Relaxed structures: Pnma Pt2Ge3(001) on Pm-3n V3Si(100)

2 cells of Pt2Ge3(001) on 5 of V3Si(100), with [010] along [011]; the film is strained by +0.9% and −3.8% in the plane and +1.1% along its normal. The learned potential PET-MAD placed the film on the substrate, for up to three pairs of terminations. DFT then relaxed up to 6 Å on each side of the interface, with the rest of the substrate held and the rest of the film rigid, and the same atoms of each slab alone.

The interface (48 Ge, 32 Pt, 25 Si and 75 V atoms), relaxed in r2SCAN+rVV10:
180
Lattice="4.6735 4.6735 0 -14.0204 9.3469 0 0 0 36" pbc="T T F"
Si -2.34 2.335 6.551
Si 2.333 2.335 6.551
V -5.721 4.669 6.571
V -3.63 4.669 6.569
V -1.048 4.669 6.571
V 1.043 4.669 6.569
V 3.626 4.669 6.571
Si -7.014 7.008 6.551
Si -2.34 7.008 6.551
V -12.977 9.342 6.569
V -10.395 9.343 6.571
V -8.304 9.342 6.569
V -5.721 9.343 6.571
V -3.63 9.342 6.569
Si -7.014 11.682 6.551
V -0.002 2.336 7.532
V -9.349 7.01 7.532
V -4.675 7.01 7.532
V -0.002 7.01 7.532
V -9.349 11.683 7.532
V -2.339 3.516 8.817
V 2.335 3.516 8.817
Si -4.676 4.672 8.849
Si -0.002 4.672 8.849
Si 4.671 4.672 8.849
V -7.015 5.828 8.82
V -2.341 5.828 8.82
V 2.332 5.828 8.82
V -11.686 8.189 8.817
V -7.012 8.189 8.817
V -2.339 8.189 8.817
Si -9.349 9.345 8.849
Si -4.676 9.345 8.849
V -11.688 10.501 8.82
V -7.015 10.501 8.82
V 0.001 2.336 9.945
V -9.346 7.009 9.945
V -4.673 7.009 9.945
V 0.001 7.009 9.945
V -9.346 11.683 9.945
Si -2.337 2.337 11.123
Si 2.337 2.337 11.123
V -5.842 4.673 11.123
V -3.505 4.673 11.123
V -1.168 4.673 11.123
V 1.168 4.673 11.123
V 3.505 4.673 11.123
Si -7.01 7.01 11.123
Si -2.337 7.01 11.123
V -12.852 9.347 11.123
V -10.515 9.347 11.123
V -8.179 9.347 11.123
V -5.842 9.347 11.123
V -3.505 9.347 11.123
Si -7.01 11.684 11.123
V -0.001 2.328 12.285
V -9.343 7.007 12.285
V -4.674 7.02 12.293
V -0.009 7.009 12.269
V -9.344 11.669 12.297
Si -4.678 4.673 13.446
Si -0.018 4.651 13.428
V 2.338 5.824 13.421
V -7.004 8.208 13.445
Si -14.005 9.338 13.444
Si -9.357 9.337 13.446
Si -4.658 9.36 13.449
V -11.689 10.478 13.441
V -2.35 3.499 13.475
V 2.332 3.509 13.452
V -7.005 5.844 13.45
V -2.347 5.841 13.456
V -11.681 8.151 13.518
V -2.33 8.189 13.451
V -7.003 10.527 13.474
V -0.008 2.328 14.744
V -9.34 7.019 14.733
V -4.653 7.041 14.707
V -0.017 6.987 14.658
V -9.324 11.667 14.75
Si -11.675 11.657 15.619
Si -2.346 2.274 15.692
V -1.223 4.683 15.72
V 1.105 4.677 15.699
V 3.535 4.686 15.671
Si -6.991 7.03 15.67
Si -2.325 7.055 15.723
V -5.796 9.348 15.738
V -8.199 9.356 15.703
V -3.581 4.616 15.762
V -5.773 4.681 15.786
V -12.873 9.304 15.815
V -10.508 9.32 15.811
V -3.436 9.416 15.751
Si -6.983 11.626 15.867
V -4.659 7.05 17.047
V 0.02 7.056 17.024
V -9.243 7.089 17.085
V -9.327 11.766 17.105
V 0.016 2.435 17.222
Ge 2.353 3.884 17.61
Ge -7.088 8.573 17.831
Pt -2.505 5.782 17.874
Ge -11.743 10.239 17.902
Ge -2.438 3.294 17.955
Ge -0.116 4.812 18.13
Pt -6.824 6.079 18.07
Ge -4.617 9.477 18.107
Ge -1.66 8.349 18.323
Pt -0.07 0.08 18.427
Pt -7.033 12.455 18.354
Pt -9.39 9.529 18.454
Pt -3.839 7.595 19.495
Pt -11.204 11.946 19.526
Pt 0.875 6.587 19.606
Ge -9.4 7.262 19.568
Ge -7.273 10.251 19.727
Ge 0.244 2.414 19.911
Ge 2.796 5.104 20.077
Ge -2.734 5.629 20.398
Ge -6.238 6.641 20.508
Ge -12.288 8.23 20.87
Ge -9.864 10.47 20.963
Ge -3.946 9.175 21.275
Ge -2.807 3.354 21.439
Ge -0.483 5.658 21.528
Pt -8.555 6.904 21.837
Pt -6.405 9.037 21.848
Pt -12.336 10.61 21.758
Pt -9.95 12.945 21.77
Pt -0.439 3.279 22.287
Pt -4.247 6.878 22.28
Pt -6.478 4.96 22.401
Pt 1.961 5.623 22.391
Ge -6.281 11.482 22.59
Ge -8.69 9.184 22.703
Ge -4.155 4.527 23.122
Ge -1.8 7.177 23.051
Ge -0.416 0.988 23.285
Ge 1.921 3.324 23.285
Ge -11.614 9.85 23.992
Ge -9.277 12.187 23.992
Ge -7.92 6.162 24.157
Ge -5.583 8.499 24.157
Ge -1.096 4.009 24.633
Ge 1.241 6.346 24.633
Pt -5.519 6.098 24.852
Pt -3.183 8.435 24.852
Pt -9.291 9.866 24.96
Pt -6.954 12.202 24.96
Pt -3.426 4 25.475
Pt -1.089 6.337 25.475
Pt -13.686 9.587 25.492
Pt -11.349 11.924 25.492
Ge -9.278 7.519 25.763
Ge -6.942 9.856 25.763
Ge 0.263 2.649 26.199
Ge 2.6 4.986 26.199
Ge -5.756 3.996 26.376
Ge -3.419 6.333 26.376
Ge -6.252 6.83 27.108
Ge -3.915 9.167 27.108
Ge -12.352 8.255 27.384
Ge -10.016 10.592 27.384
Ge -2.756 3.333 27.867
Ge -0.419 5.67 27.867
Pt -12.434 10.672 27.925
Pt -10.098 13.008 27.925
Pt -8.58 6.819 28.004
Pt -6.243 9.155 28.004
Pt -0.371 3.283 28.463
Pt 1.965 5.619 28.463
Pt -6.518 4.763 28.566
Pt -4.181 7.1 28.566
Ge -8.554 9.133 28.722
Ge -6.217 11.47 28.722
Ge -4.19 4.774 29.3
Ge -1.854 7.111 29.3
Ge -0.311 0.891 29.516
Ge 2.026 3.228 29.516

The strained slab of Pnma Pt2Ge3(001) alone (48 Ge and 32 Pt atoms), relaxed in r2SCAN+rVV10:
80
Lattice="4.6735 4.6735 0 -14.0204 9.3469 0 0 0 25.6" pbc="T T F"
Ge -9.46 12.296 6.787
Ge -8.014 6.181 7.299
Ge -5.374 8.252 7.293
Ge -11.619 9.812 7.4
Ge -1.042 3.931 7.734
Ge 0.991 6.528 7.928
Pt -5.723 5.962 8.031
Pt -3.069 8.56 8.009
Pt -9.166 10.043 8.116
Pt -7.21 12.051 8.095
Pt -3.304 4.149 8.567
Pt -1.308 6.182 8.595
Pt -13.808 9.387 8.605
Ge -6.816 9.717 8.646
Pt -11.181 11.967 8.619
Ge -9.484 7.649 8.678
Ge 0.394 2.471 9.088
Ge 2.506 5.007 9.127
Ge -3.643 6.472 9.343
Ge -5.648 3.864 9.424
Ge -6.445 6.924 10.188
Ge -3.838 9.091 10.257
Ge -7.699 12.851 10.334
Ge -9.94 10.51 10.372
Ge -2.707 3.28 10.774
Ge -0.477 5.612 10.814
Pt -12.348 10.561 11.008
Pt -8.768 6.761 11.052
Pt -6.186 9.243 11.07
Pt -10.081 12.916 11.074
Pt -0.377 3.264 11.564
Pt 1.881 5.613 11.553
Pt -6.433 4.771 11.667
Pt -4.296 6.999 11.682
Ge -8.554 9.099 11.908
Ge -6.37 11.529 11.927
Ge -4.055 4.627 12.372
Ge -1.86 7.018 12.364
Ge -0.441 0.958 12.544
Ge 1.896 3.295 12.544
Ge -11.639 9.821 13.251
Ge -9.302 12.158 13.251
Ge -7.944 6.133 13.416
Ge -5.608 8.47 13.416
Ge -1.121 3.98 13.892
Ge 1.216 6.316 13.892
Pt -5.544 6.069 14.111
Pt -3.207 8.405 14.111
Pt -9.316 9.836 14.219
Pt -6.979 12.173 14.219
Pt -3.451 3.971 14.734
Pt -1.114 6.307 14.734
Pt -13.71 9.558 14.751
Pt -11.374 11.895 14.751
Ge -9.303 7.49 15.022
Ge -6.967 9.827 15.022
Ge 0.239 2.62 15.458
Ge 2.575 4.957 15.458
Ge -5.781 3.967 15.635
Ge -3.444 6.304 15.635
Ge -6.277 6.801 16.367
Ge -3.94 9.137 16.367
Ge -10.041 10.563 16.643
Ge -7.704 12.899 16.643
Ge -2.781 3.304 17.126
Ge -0.444 5.641 17.126
Pt -12.459 10.642 17.184
Pt -10.122 12.979 17.184
Pt -8.605 6.789 17.263
Pt -6.268 9.126 17.263
Pt -0.396 3.253 17.722
Pt 1.94 5.59 17.722
Pt -6.543 4.734 17.825
Pt -4.206 7.071 17.825
Ge -8.579 9.104 17.981
Ge -6.242 11.441 17.981
Ge -4.215 4.745 18.559
Ge -1.878 7.082 18.559
Ge -0.336 0.862 18.775
Ge 2.001 3.198 18.775

The interface (48 Ge, 32 Pt, 25 Si and 75 V atoms), relaxed in r2SCAN+rVV10:
180
Lattice="4.6735 4.6735 0 -14.0204 9.3469 0 0 0 38.4" pbc="T T F"
V -0.003 2.335 7.512
V -9.35 7.009 7.512
V -4.676 7.009 7.512
V -0.003 7.009 7.512
V -9.35 11.682 7.512
Si -0.001 0.001 8.603
V -2.337 3.453 8.644
V 2.337 3.453 8.644
Si -4.674 4.674 8.603
Si -0.001 4.674 8.603
V -11.684 8.127 8.644
V -7.01 8.127 8.644
V -2.337 8.127 8.644
Si -9.348 9.348 8.603
Si -4.674 9.348 8.603
V -7.011 5.894 8.654
V -2.337 5.894 8.654
V 2.336 5.894 8.654
V -11.684 10.567 8.654
V -7.01 10.567 8.654
V 0.002 2.338 9.649
V -9.345 7.012 9.649
V -4.672 7.012 9.649
V 0.002 7.012 9.649
V -9.345 11.685 9.649
Si -2.336 2.339 10.949
Si 2.338 2.34 10.949
V -5.849 4.676 10.921
V -3.494 4.676 10.921
V -1.175 4.676 10.921
V 1.18 4.675 10.921
V 3.498 4.676 10.921
Si -7.009 7.013 10.949
Si -2.336 7.013 10.949
V -12.841 9.349 10.921
V -10.522 9.349 10.921
V -8.167 9.349 10.921
V -5.849 9.349 10.921
V -3.494 9.349 10.921
Si -7.009 11.686 10.949
V 0.002 2.337 12.086
V -9.345 7.01 12.086
V -4.671 7.01 12.086
V 0.002 7.01 12.086
V -9.345 11.684 12.086
V -2.332 3.523 13.231
V 2.344 3.511 13.246
Si -4.669 4.674 13.236
Si 0.005 4.672 13.246
V -7.012 5.839 13.242
V -2.332 5.833 13.24
V 2.342 5.831 13.248
V -7.012 8.202 13.238
V -2.326 8.205 13.23
Si -4.674 9.362 13.224
V -11.681 10.49 13.235
Si -9.343 14.011 13.248
V -11.669 8.178 13.256
Si -9.345 9.348 13.258
V -7.016 10.505 13.256
V 0 2.33 14.405
V -9.346 7.011 14.428
V -4.666 7.031 14.387
V 0.02 7.024 14.414
V -9.334 11.669 14.438
V -3.486 4.687 15.533
V -5.835 9.36 15.545
V -3.489 9.364 15.521
Si -11.68 11.655 15.518
Si -2.325 2.334 15.567
V -5.829 4.696 15.562
V -1.147 4.688 15.586
V 1.17 4.681 15.568
V 3.485 4.659 15.558
Si -7.019 7.014 15.576
Si -2.316 7.03 15.573
V -12.845 9.303 15.567
V -10.486 9.317 15.588
V -8.183 9.335 15.611
Si -7.006 11.665 15.613
V -4.664 7.046 16.677
V -0.023 2.306 16.824
V 0.018 7.022 16.767
V -9.336 7.053 16.835
V -9.335 11.653 16.876
V 2.327 3.462 17.749
Si -4.646 4.725 17.718
Si -4.649 9.38 17.68
V -11.716 10.376 17.736
Si -9.373 13.971 17.746
V -2.299 3.582 17.793
Si 0.036 4.644 17.829
V -2.311 5.867 17.921
V -6.994 8.197 17.871
V -2.357 8.247 17.869
Si -9.322 9.386 17.901
V -7.01 5.89 17.964
V 2.324 5.882 17.985
V -11.629 8.111 17.965
V -6.951 10.53 17.975
Ge -4.525 6.97 19.05
Ge -0.375 7.423 19.245
Ge 0.473 2.061 19.268
Ge -9.046 6.911 19.431
Ge 3.182 4.301 19.939
Pt -0.889 5.249 20.14
Pt -13.027 8.999 20.057
Ge -6.226 9.052 20.145
Pt -11.076 11.224 20.109
Pt -2.939 3.352 20.255
Pt -5.565 5.044 20.254
Pt -8.65 9.226 20.419
Pt -2.729 7.547 20.634
Pt -6.612 11.44 20.598
Ge -0.677 3.066 21.111
Ge 1.446 5.735 21.093
Ge -7.771 5.278 21.241
Ge -5.217 7.282 21.536
Ge -8.943 11.523 21.461
Ge -10.947 9.071 21.566
Ge 2.256 2.649 22.409
Ge -13.812 9.458 22.448
Ge -3.766 3.996 22.487
Ge -1.294 6.143 22.454
Ge -8.105 8.354 22.841
Ge -5.893 10.75 22.933
Pt -1.453 8.555 23.134
Pt -3.621 6.365 23.213
Pt -0.072 2.422 23.344
Pt 2.468 5.009 23.309
Pt -8.201 5.994 23.694
Pt -5.786 8.386 23.81
Pt -9.633 12.063 23.843
Pt -11.735 9.861 23.856
Ge -2.41 2.656 24.098
Ge 0.089 4.82 24.105
Ge -9.372 9.683 24.538
Ge -7.204 12.119 24.561
Ge -5.81 6.045 24.727
Ge -3.473 8.382 24.727
Ge -2.987 5.561 25.434
Ge -0.651 7.898 25.434
Ge 0.707 1.873 25.599
Ge 3.044 4.21 25.599
Ge -8.826 6.73 26.075
Ge -6.489 9.067 26.075
Pt -10.913 11.156 26.295
Pt -8.576 13.493 26.295
Pt -3.001 3.24 26.402
Pt -0.664 5.577 26.402
Pt -5.059 5.298 26.934
Pt -2.722 7.635 26.934
Pt -8.819 9.058 26.917
Pt -6.483 11.394 26.917
Ge -0.651 3.23 27.205
Ge 1.685 5.567 27.205
Ge -7.467 5.37 27.641
Ge -5.13 7.707 27.641
Ge -11.149 9.054 27.818
Ge -8.813 11.391 27.818
Ge 0.038 0.204 28.55
Ge 2.375 2.541 28.55
Ge -3.726 3.966 28.826
Ge -1.389 6.303 28.826
Ge -8.15 8.391 29.309
Ge -5.813 10.728 29.309
Pt 0.047 2.529 29.446
Pt 2.384 4.866 29.446
Pt -3.807 6.383 29.367
Pt -1.471 8.719 29.367
Pt -8.102 6.004 29.905
Pt -5.765 8.34 29.905
Pt -11.912 9.821 30.008
Pt -9.575 12.158 30.008
Ge -2.264 2.507 30.164
Ge 0.073 4.844 30.164
Ge -9.584 9.832 30.742
Ge -7.247 12.169 30.742
Ge -5.705 5.949 30.958
Ge -3.368 8.285 30.958

The slab of Pm-3n V3Si(100) alone (25 Si and 75 V atoms), relaxed in r2SCAN+rVV10:
100
Lattice="4.6735 4.6735 0 -14.0204 9.3469 0 0 0 24" pbc="T T F"
V -0.003 2.335 6.843
V -9.35 7.009 6.843
V -4.676 7.009 6.843
V -0.003 7.009 6.843
V -9.35 11.682 6.843
Si -0.001 0.001 7.934
Si -4.674 4.674 7.934
Si -0.001 4.674 7.934
Si -9.348 9.348 7.934
Si -4.674 9.348 7.934
V -2.337 3.453 7.975
V 2.337 3.453 7.975
V -7.011 5.894 7.986
V -2.337 5.894 7.986
V 2.336 5.894 7.986
V -11.684 8.127 7.975
V -7.01 8.127 7.975
V -2.337 8.127 7.975
V -11.684 10.567 7.986
V -7.01 10.567 7.986
V 0.002 2.338 8.98
V -9.345 7.012 8.98
V -4.672 7.012 8.98
V 0.002 7.012 8.98
V -9.345 11.685 8.98
Si -2.336 2.339 10.28
Si 2.338 2.34 10.28
V -5.849 4.676 10.252
V -3.494 4.676 10.252
V -1.175 4.676 10.252
V 1.18 4.675 10.252
V 3.498 4.676 10.252
Si -7.009 7.013 10.28
Si -2.336 7.013 10.28
V -12.841 9.349 10.252
V -10.522 9.349 10.252
V -8.167 9.349 10.252
V -5.849 9.349 10.252
V -3.494 9.349 10.252
Si -7.009 11.686 10.28
V 0.002 2.337 11.417
V -9.345 7.01 11.417
V -4.671 7.01 11.417
V 0.002 7.01 11.417
V -9.345 11.684 11.417
Si 0.002 0.001 12.58
V -2.336 3.513 12.582
V 2.341 3.513 12.583
Si -4.671 4.674 12.58
Si 0.002 4.674 12.578
V -7.007 5.836 12.582
V -2.334 5.835 12.582
V 2.339 5.833 12.581
V -11.68 8.188 12.581
V -7.008 8.19 12.581
V -2.335 8.187 12.581
Si -9.345 9.348 12.581
Si -4.671 9.348 12.578
V -11.682 10.508 12.582
V -7.01 10.51 12.584
V 0.002 2.339 13.748
V -9.344 7.011 13.747
V -4.671 7.012 13.748
V 0.002 7.01 13.749
V -9.345 11.685 13.746
Si -2.336 2.335 14.869
Si 2.339 2.34 14.87
V -5.832 4.676 14.901
V -3.513 4.672 14.901
V -1.159 4.677 14.897
V 1.155 4.669 14.898
V 3.521 4.68 14.902
Si -7.006 7.013 14.868
Si -2.335 7.01 14.868
V -12.854 9.342 14.898
V -8.189 9.343 14.902
V -3.51 9.345 14.898
V -10.508 9.353 14.899
V -5.825 9.354 14.898
Si -7.008 11.682 14.87
V 0.009 2.335 16.218
V -9.351 7.014 16.219
V -4.666 7.013 16.218
V -0.004 7.007 16.218
V -9.344 11.685 16.223
V -2.335 3.615 17.072
V 2.339 3.624 17.076
V -7.009 5.737 17.073
V -2.34 5.73 17.073
V 2.337 5.719 17.073
V -11.681 8.28 17.076
V -7.007 8.301 17.072
V -2.331 8.289 17.072
V -11.68 10.416 17.076
V -7.008 10.403 17.078
Si -4.673 4.673 17.239
Si -0.003 4.672 17.236
Si -14.011 9.349 17.237
Si -9.35 9.347 17.238
Si -4.667 9.349 17.237

The interface (48 Ge, 32 Pt, 25 Si and 75 V atoms), relaxed in r2SCAN+rVV10:
180
Lattice="4.6735 4.6735 0 -14.0204 9.3469 0 0 0 38.4" pbc="T T F"
Si -2.34 2.335 6.883
Si 2.333 2.335 6.883
V -5.721 4.669 6.903
V -3.63 4.669 6.901
V -1.048 4.669 6.903
V 1.043 4.669 6.901
V 3.626 4.669 6.903
Si -7.014 7.008 6.883
Si -2.34 7.008 6.883
V -12.977 9.342 6.901
V -10.395 9.343 6.903
V -8.304 9.342 6.901
V -5.721 9.343 6.903
V -3.63 9.342 6.901
Si -7.014 11.682 6.883
V -0.002 2.336 7.864
V -9.349 7.01 7.864
V -4.675 7.01 7.864
V -0.002 7.01 7.864
V -9.349 11.683 7.864
V -2.339 3.516 9.149
V 2.335 3.516 9.149
V -11.686 8.189 9.149
V -7.012 8.189 9.149
V -2.339 8.189 9.149
Si -4.676 4.672 9.181
Si -0.002 4.672 9.181
Si 4.671 4.672 9.181
V -7.015 5.828 9.152
V -2.341 5.828 9.152
V 2.332 5.828 9.152
Si -9.349 9.345 9.181
Si -4.676 9.345 9.181
V -11.688 10.501 9.152
V -7.015 10.501 9.152
V 0.001 2.336 10.277
V -9.346 7.009 10.277
V -4.673 7.009 10.277
V 0.001 7.009 10.277
V -9.346 11.683 10.277
Si -2.337 2.337 11.455
Si 2.337 2.337 11.455
V -5.842 4.673 11.455
V -3.505 4.673 11.455
V -1.168 4.673 11.455
V 1.168 4.673 11.455
V 3.505 4.673 11.455
Si -7.01 7.01 11.455
Si -2.337 7.01 11.455
V -12.852 9.347 11.455
V -10.515 9.347 11.455
V -8.179 9.347 11.455
V -5.842 9.347 11.455
V -3.505 9.347 11.455
Si -7.01 11.684 11.455
V -0.007 2.357 12.619
V -9.335 6.985 12.627
V -4.661 6.999 12.629
V 0.006 6.993 12.637
V -9.344 11.678 12.603
Si -0.004 0.031 13.746
V 2.31 3.541 13.744
V -2.316 3.486 13.815
Si -4.665 4.644 13.755
Si 0 4.682 13.829
V -6.989 5.817 13.801
V -2.306 5.828 13.794
V 2.326 5.872 13.81
V -6.986 8.143 13.83
V -2.32 8.146 13.806
V -11.672 8.181 13.754
Si -9.334 9.306 13.763
Si -4.641 9.323 13.804
V -11.69 10.513 13.782
V -6.974 10.471 13.752
V -9.349 11.684 14.908
V -0.015 2.376 15.041
V -9.294 6.95 15.104
V -4.642 6.957 15.077
V 0.005 6.995 15.106
Si -7.005 11.668 15.934
Si 2.317 2.394 15.983
V -3.472 4.623 16.002
V 3.502 4.693 16.012
V -8.134 9.322 16.044
V -10.541 9.363 16.034
V -5.765 4.618 16.078
Si -6.962 6.952 16.092
Si -2.336 6.957 16.075
V -5.747 9.299 16.11
V -3.444 9.287 16.148
V -12.92 9.388 16.065
Si -2.336 2.319 16.157
V -1.115 4.673 16.226
V 1.125 4.691 16.183
V -9.365 11.627 17.114
V -0.002 2.352 17.434
V -4.646 6.875 17.444
V -9.229 6.871 17.524
V -0.262 7.024 17.6
Pt -11.794 8.129 18.152
Ge -6.732 10.387 18.216
Ge -11.748 10.694 18.242
Pt -6.946 7.966 18.303
Ge -9.33 9.299 18.322
Ge 4.4 4.527 18.368
Ge -4.152 4.57 18.417
Pt -6.648 5.282 18.42
Ge -0.048 4.768 18.683
Ge -4.302 9.012 18.672
Pt -9.462 11.46 19.594
Ge -0.704 2.281 19.817
Ge -1.279 7.76 20.009
Ge -10.369 7.595 20.197
Pt 1.857 1.966 20.638
Ge -3.778 5.571 20.606
Pt -5.786 9.799 20.644
Pt -7.977 7.606 20.812
Pt 4.443 4.528 20.855
Ge -8.203 10.043 21.042
Pt 0.191 4.257 21.168
Pt -3.536 7.95 21.172
Pt -6.14 5.327 21.266
Pt -2.357 1.689 21.46
Ge -11.909 9.038 21.584
Ge -2.228 4.111 21.927
Ge -0.055 6.589 21.971
Ge -10.107 11.776 21.999
Ge -5.842 7.653 22.203
Ge -3.747 10.209 22.198
Ge 1.399 2.729 23.024
Ge -6.473 10.622 23.031
Ge -8.821 8.283 23.064
Ge 3.756 5.043 23.168
Ge -5.364 4.814 23.547
Ge -3.002 7.181 23.517
Pt -0.956 2.752 23.806
Pt 1.381 5.089 23.806
Pt -11.201 8.334 23.875
Pt -8.864 10.67 23.875
Pt -3.028 4.829 24.414
Pt -0.691 7.165 24.414
Pt -9.13 6.258 24.481
Pt -6.793 8.595 24.481
Ge -11.211 10.692 24.714
Ge -8.874 13.029 24.714
Ge -6.721 6.188 25.202
Ge -4.384 8.524 25.202
Ge -3.035 2.498 25.318
Ge -0.698 4.835 25.318
Ge -0.201 2.003 26.07
Ge 2.136 4.34 26.07
Ge -10.472 7.604 26.296
Ge -8.135 9.941 26.296
Ge -3.766 5.564 26.721
Ge -1.429 7.901 26.721
Pt -8.047 7.515 26.892
Pt -5.71 9.852 26.892
Pt -11.873 11.34 27.044
Pt -9.536 13.677 27.044
Pt -6.094 5.552 27.546
Pt -3.757 7.889 27.546
Pt -2.287 1.753 27.555
Pt 0.049 4.089 27.555
Ge -11.843 8.979 27.839
Ge -9.507 11.316 27.839
Ge -2.358 4.158 28.254
Ge -0.021 6.495 28.254
Ge -8.68 5.819 28.648
Ge -6.343 8.156 28.648
Ge 1.388 2.752 29.377
Ge 3.725 5.088 29.377
Ge -5.325 4.785 29.732
Ge -2.989 7.122 29.732
Pt -1.04 2.84 29.985
Pt 1.297 5.176 29.985
Pt -3.037 4.832 30.542
Pt -0.7 7.169 30.542
Ge -2.93 2.396 31.583
Ge -0.594 4.733 31.583

The strained slab of Pnma Pt2Ge3(001) alone (48 Ge and 32 Pt atoms), relaxed in r2SCAN+rVV10:
80
Lattice="4.6735 4.6735 0 -14.0204 9.3469 0 0 0 28" pbc="T T F"
Ge -8.374 7.928 6.554
Ge -6.526 10.756 6.58
Pt -10.815 8.392 7.482
Pt -8.813 10.324 7.453
Pt -6.456 8.619 7.983
Pt -4.438 10.74 8.003
Ge -11.077 10.683 8.177
Ge -8.438 12.637 8.271
Ge -6.643 6.176 8.526
Ge -4.117 8.408 8.644
Ge 2.178 4.428 9.182
Ge -0.126 1.983 9.742
Ge -10.296 7.513 9.748
Ge -7.944 9.819 9.699
Ge -1.017 7.641 9.906
Pt -7.873 7.445 10.403
Pt -9.418 13.465 10.38
Pt -5.575 9.762 10.463
Pt -11.608 11.346 10.462
Ge -3.543 5.4 10.604
Pt -5.949 5.259 10.906
Pt -3.334 7.801 10.934
Pt 0.499 3.986 11.072
Pt 2.572 6.047 11.097
Ge -11.735 8.964 11.256
Ge -9.304 11.181 11.29
Ge -1.942 3.829 11.588
Ge 0.174 6.372 11.689
Ge -5.762 7.64 11.891
Ge -3.524 10.079 11.939
Ge -8.618 8.168 12.677
Ge -6.297 10.506 12.687
Ge 1.702 2.527 12.814
Ge 4.032 4.827 12.766
Ge -5.148 4.655 13.239
Ge -2.777 7.021 13.26
Pt -0.711 2.582 13.501
Pt 1.626 4.918 13.501
Pt -10.956 8.163 13.57
Pt -8.619 10.5 13.57
Pt -2.783 4.658 14.109
Pt -0.446 6.995 14.109
Pt -8.885 6.088 14.176
Pt -6.548 8.425 14.176
Ge -10.966 10.522 14.41
Ge -8.629 12.859 14.41
Ge -6.476 6.017 14.897
Ge -4.139 8.354 14.897
Ge -2.79 2.328 15.013
Ge -0.454 4.665 15.013
Ge 0.044 1.833 15.765
Ge 2.38 4.17 15.765
Ge -10.227 7.434 15.991
Ge -7.89 9.77 15.991
Ge -3.521 5.394 16.416
Ge -1.185 7.731 16.416
Pt -7.802 7.345 16.587
Pt -5.466 9.682 16.587
Pt -11.628 11.17 16.739
Pt -9.291 13.507 16.739
Pt -5.85 5.382 17.241
Pt -3.513 7.719 17.241
Pt -2.043 1.583 17.25
Pt 0.294 3.919 17.25
Ge -11.599 8.809 17.534
Ge -9.262 11.145 17.534
Ge -2.113 3.988 17.949
Ge 0.223 6.325 17.949
Ge -8.435 5.649 18.343
Ge -6.099 7.986 18.343
Ge 1.632 2.581 19.072
Ge 3.969 4.918 19.072
Ge -5.081 4.615 19.427
Ge -2.744 6.952 19.427
Pt -0.795 2.669 19.68
Pt 1.541 5.006 19.68
Pt -2.792 4.662 20.237
Pt -0.456 6.999 20.237
Ge -2.686 2.226 21.278
Ge -0.349 4.563 21.278
